Relaxed crystal structures

NaRuCl6 (R-3m), relaxed in r2SCAN+rVV10:
{"group": "R-3m", "cell": {"a": 10.288, "c": 7.209}, "sites": [["Na", "3a", 0, 0, 0], ["Ru", "3b", 0, 0, 0.5], ["Cl", "18h", 0.105, 0.895, 0.6857]]}

KRuF6 (R-3m), relaxed in r2SCAN+rVV10:
{"group": "R-3m", "cell": {"a": 7.426, "c": 7.18}, "sites": [["K", "3a", 0, 0, 0], ["Ru", "3b", 0, 0, 0.5], ["F", "18h", 0.1168, 0.8832, 0.6541]]}

CsRuCl6 (R-3m), relaxed in r2SCAN+rVV10:
{"group": "R-3m", "cell": {"a": 9.479, "c": 8.638}, "sites": [["Cs", "3a", 0, 0, 0], ["Ru", "3b", 0, 0, 0.5], ["Cl", "18h", 0.1144, 0.8856, 0.6545]]}

CsRuBr6 (R-3m), relaxed in r2SCAN+rVV10:
{"group": "R-3m", "cell": {"a": 9.975, "c": 8.964}, "sites": [["Cs", "3a", 0, 0, 0], ["Ru", "3b", 0, 0, 0.5], ["Br", "18h", 0.1166, 0.8834, 0.6587]]}

RbRuBr6 (R-3m), relaxed in r2SCAN+rVV10:
{"group": "R-3m", "cell": {"a": 9.886, "c": 8.739}, "sites": [["Rb", "3a", 0, 0, 0], ["Ru", "3b", 0, 0, 0.5], ["Br", "18h", 0.1175, 0.8825, 0.6631]]}

CsRuBr6 (R-3m), relaxed in r2SCAN+rVV10:
{"group": "R-3m", "cell": {"a": 7.097, "c": 19.021}, "sites": [["Cs", "3a", 0, 0, 0], ["Ru", "3b", 0, 0, 0.5], ["Br", "18h", 0.8361, 0.1639, 0.5746]]}

BaTcBr6 (R-3m), relaxed in r2SCAN+rVV10:
{"group": "R-3m", "cell": {"a": 9.962, "c": 8.583}, "sites": [["Ba", "3a", 0, 0, 0], ["Tc", "3b", 0, 0, 0.5], ["Br", "18h", 0.1171, 0.8829, 0.6723]]}

BaTcI6 (R-3m), relaxed in r2SCAN+rVV10:
{"group": "R-3m", "cell": {"a": 11.006, "c": 9.089}, "sites": [["Ba", "3a", 0, 0, 0], ["Tc", "3b", 0, 0, 0.5], ["I", "18h", 0.1158, 0.8842, 0.6748]]}

RaTcI6 (R-3m), relaxed in r2SCAN+rVV10:
{"group": "R-3m", "cell": {"a": 10.931, "c": 9.246}, "sites": [["Ra", "3a", 0, 0, 0], ["Tc", "3b", 0, 0, 0.5], ["I", "18h", 0.1169, 0.8831, 0.6716]]}

TlRuF6 (R-3m), relaxed in r2SCAN:
{"group": "R-3m", "cell": {"a": 7.683, "c": 7.566}, "sites": [["Tl", "3a", 0, 0, 0], ["Ru", "3b", 0, 0, 0.5], ["F", "18h", 0.1134, 0.8866, 0.6459]]}
